Relaxed structures: Fm-3m CaS(100) on P4/nmm NdOCl(001)

5 cells of CaS(100) on 5 of NdOCl(001), with [03-1] along [120]; the film is strained by +0.3% and +0.3% in the plane and +0.1% along its normal. The learned potential PET-MAD placed the film on the substrate, for up to three pairs of terminations. DFT then relaxed up to 6 Å on each side of the interface, with the rest of the substrate held and the rest of the film rigid, and the same atoms of each slab alone.

The interface (35 Ca, 30 Cl, 30 Nd, 30 O and 35 S atoms), relaxed in r2SCAN+rVV10:
160
Lattice="4.0312 8.0624 0 -8.0624 4.0312 0 0 0 53.76" pbc="T T F"
Cl -6.047 4.033 7.269
Cl -2.016 4.033 7.269
Cl 2.015 4.033 7.269
Cl -2.016 8.064 7.269
Cl 2.015 8.064 7.269
Nd -4.029 2.016 8.707
Nd 0.002 2.016 8.707
Nd -4.029 6.047 8.707
Nd 0.002 6.047 8.707
Nd -4.029 10.078 8.707
O -2.011 2.016 9.95
O -6.042 6.048 9.95
O -2.011 6.048 9.95
O 2.02 6.048 9.95
O -2.011 10.079 9.95
O -8.057 4.032 9.952
O -4.026 4.032 9.952
O 0.005 4.032 9.952
O -4.026 8.064 9.952
O 0.005 8.064 9.952
Nd -6.044 4.033 11.189
Nd -2.013 4.033 11.189
Nd -6.044 8.064 11.189
Nd -2.013 8.064 11.189
Nd 2.018 8.064 11.189
Cl -4.031 2.016 12.582
Cl 0 2.016 12.582
Cl -4.031 6.047 12.582
Cl 0 6.047 12.582
Cl -4.031 10.078 12.582
Cl -6.047 4.031 14.314
Cl -2.016 4.031 14.314
Cl 2.016 4.031 14.314
Cl -2.016 8.062 14.314
Cl 2.016 8.062 14.314
Nd -4.031 2.016 15.644
Nd 0 2.016 15.644
Nd -4.031 6.047 15.644
Nd 0 6.047 15.644
Nd -4.031 10.078 15.644
O 0 0 16.83
O -2.016 2.016 16.83
O -4.031 4.031 16.83
O 0 4.031 16.83
O -6.047 6.047 16.83
O -2.016 6.047 16.83
O 2.016 6.047 16.83
O -4.031 8.062 16.83
O 0 8.062 16.83
O -2.016 10.078 16.83
Nd -6.047 4.031 18.016
Nd -2.016 4.031 18.016
Nd 2.016 4.031 18.016
Nd -2.016 8.062 18.016
Nd 2.016 8.062 18.016
Cl -4.031 2.016 19.347
Cl 0 2.016 19.347
Cl -4.031 6.047 19.347
Cl 0 6.047 19.347
Cl -4.031 10.078 19.347
Cl -6.047 4.031 21.079
Cl -2.016 4.031 21.079
Cl 2.016 4.031 21.079
Cl -2.016 8.062 21.079
Cl 2.016 8.062 21.079
Nd -4.028 2.014 22.422
Nd 0.001 2.018 22.423
Nd -4.032 6.044 22.422
Nd -0.003 6.047 22.423
Nd -4.031 10.078 22.398
O -0.004 0.003 23.576
O -2.02 2.022 23.636
O -4.024 4.036 23.635
O -0.007 4.026 23.638
O -6.047 6.047 23.614
O -2.01 6.039 23.637
O 2.012 6.042 23.577
O -4.026 8.058 23.575
O 0 8.062 23.614
O -2.011 10.082 23.575
Nd -6.067 4.02 24.792
Nd -2.017 4.031 24.788
Nd 2.026 8.042 24.792
Nd -6.025 8.072 24.791
Nd -2.026 8.083 24.792
Cl -4.026 10.074 26.061
Cl 0 1.836 26.243
Cl 0.175 6.054 26.244
Cl -4.037 6.215 26.238
Cl -0.173 10.08 26.237
S 0.783 3.651 29.348
S -4.882 4.423 29.347
S -1.662 6.87 29.346
S 1.597 9.268 29.349
Ca 0.36 0.824 29.412
Ca 1.165 6.447 29.412
Ca -4.458 7.252 29.416
Ca -1.232 9.691 29.415
S -4.066 10.084 29.438
Ca -2.05 4.037 29.506
S 0.369 0.823 32.22
Ca 0.785 3.637 32.202
S -2.05 4.038 32.235
Ca -4.885 4.438 32.202
S 1.165 6.455 32.22
Ca -1.648 6.873 32.202
S -4.467 7.252 32.221
Ca 1.582 9.265 32.202
S -1.233 9.682 32.22
Ca -4.066 10.085 32.214
Ca 0.369 0.813 35.05
S 0.772 3.635 35.05
Ca -2.05 4.038 35.05
S -4.871 4.441 35.05
Ca 1.175 6.457 35.05
S -1.647 6.86 35.05
Ca -4.468 7.263 35.05
S 1.579 9.278 35.05
Ca -1.243 9.681 35.05
S -4.065 10.085 35.05
S 0.369 0.813 37.896
Ca 0.772 3.635 37.896
S -2.05 4.038 37.896
Ca -4.871 4.441 37.896
S 1.175 6.457 37.896
Ca -1.647 6.86 37.896
S -4.468 7.263 37.896
Ca 1.579 9.278 37.896
S -1.243 9.681 37.896
Ca -4.065 10.085 37.896
Ca 0.369 0.813 40.743
S 0.772 3.635 40.743
Ca -2.05 4.038 40.743
S -4.871 4.441 40.743
Ca 1.175 6.457 40.743
S -1.647 6.86 40.743
Ca -4.468 7.263 40.743
S 1.579 9.278 40.743
Ca -1.243 9.681 40.743
S -4.065 10.085 40.743
S 0.371 0.812 43.563
Ca 0.777 3.634 43.597
S -2.047 4.037 43.563
Ca -4.867 4.44 43.597
S 1.178 6.456 43.563
Ca -1.642 6.859 43.597
S -4.466 7.262 43.563
Ca 1.583 9.278 43.597
S -1.241 9.681 43.563
Ca -4.061 10.084 43.597
Ca 0.375 0.81 46.352
S 0.778 3.634 46.434
Ca -2.044 4.035 46.352
S -4.866 4.44 46.434
Ca 1.181 6.454 46.352
S -1.641 6.859 46.434
Ca -4.462 7.26 46.352
S 1.584 9.277 46.434
Ca -1.237 9.679 46.352
S -4.059 10.084 46.434

The strained slab of Fm-3m CaS(100) alone (35 Ca and 35 S atoms), relaxed in r2SCAN+rVV10:
70
Lattice="4.0312 8.0624 0 -8.0624 4.0312 0 0 0 30.24" pbc="T T F"
S 0.772 3.636 6.583
S -4.871 4.441 6.582
S -1.647 6.861 6.581
S 1.579 9.279 6.582
S -4.065 10.086 6.583
Ca 0.37 0.812 6.666
Ca -2.049 4.037 6.666
Ca 1.176 6.456 6.666
Ca -4.468 7.262 6.666
Ca -1.242 9.681 6.666
Ca 0.771 3.635 9.42
Ca -4.872 4.44 9.42
Ca -1.649 6.86 9.419
Ca 1.577 9.278 9.419
Ca -4.067 10.085 9.42
S 0.367 0.815 9.452
S -2.051 4.039 9.453
S 1.173 6.459 9.452
S -4.47 7.264 9.453
S -1.246 9.682 9.453
Ca 0.366 0.815 12.274
S 0.769 3.637 12.274
Ca -2.053 4.04 12.274
S -4.875 4.443 12.274
Ca 1.172 6.459 12.274
S -1.65 6.862 12.274
Ca -4.472 7.265 12.274
S 1.575 9.281 12.274
Ca -1.247 9.684 12.274
S -4.069 10.087 12.274
S 0.366 0.815 15.121
Ca 0.769 3.637 15.121
S -2.053 4.04 15.121
Ca -4.875 4.443 15.121
S 1.172 6.459 15.121
Ca -1.65 6.862 15.121
S -4.472 7.265 15.121
Ca 1.575 9.281 15.121
S -1.247 9.684 15.121
Ca -4.069 10.087 15.121
Ca 0.366 0.815 17.967
S 0.769 3.637 17.967
Ca -2.053 4.04 17.967
S -4.875 4.443 17.967
Ca 1.172 6.459 17.967
S -1.65 6.862 17.967
Ca -4.472 7.265 17.967
S 1.575 9.281 17.967
Ca -1.247 9.684 17.967
S -4.069 10.087 17.967
S 0.368 0.815 20.787
Ca 0.773 3.636 20.822
S -2.051 4.04 20.787
Ca -4.87 4.443 20.822
S 1.174 6.458 20.787
Ca -1.645 6.861 20.822
S -4.47 7.265 20.787
Ca 1.58 9.28 20.822
S -1.245 9.683 20.787
Ca -4.064 10.086 20.822
Ca 0.372 0.813 23.576
Ca -2.047 4.038 23.576
Ca 1.178 6.457 23.576
Ca -4.466 7.263 23.576
Ca -1.241 9.681 23.576
S 0.774 3.636 23.659
S -4.869 4.442 23.659
S -1.644 6.861 23.659
S 1.581 9.28 23.659
S -4.063 10.086 23.659
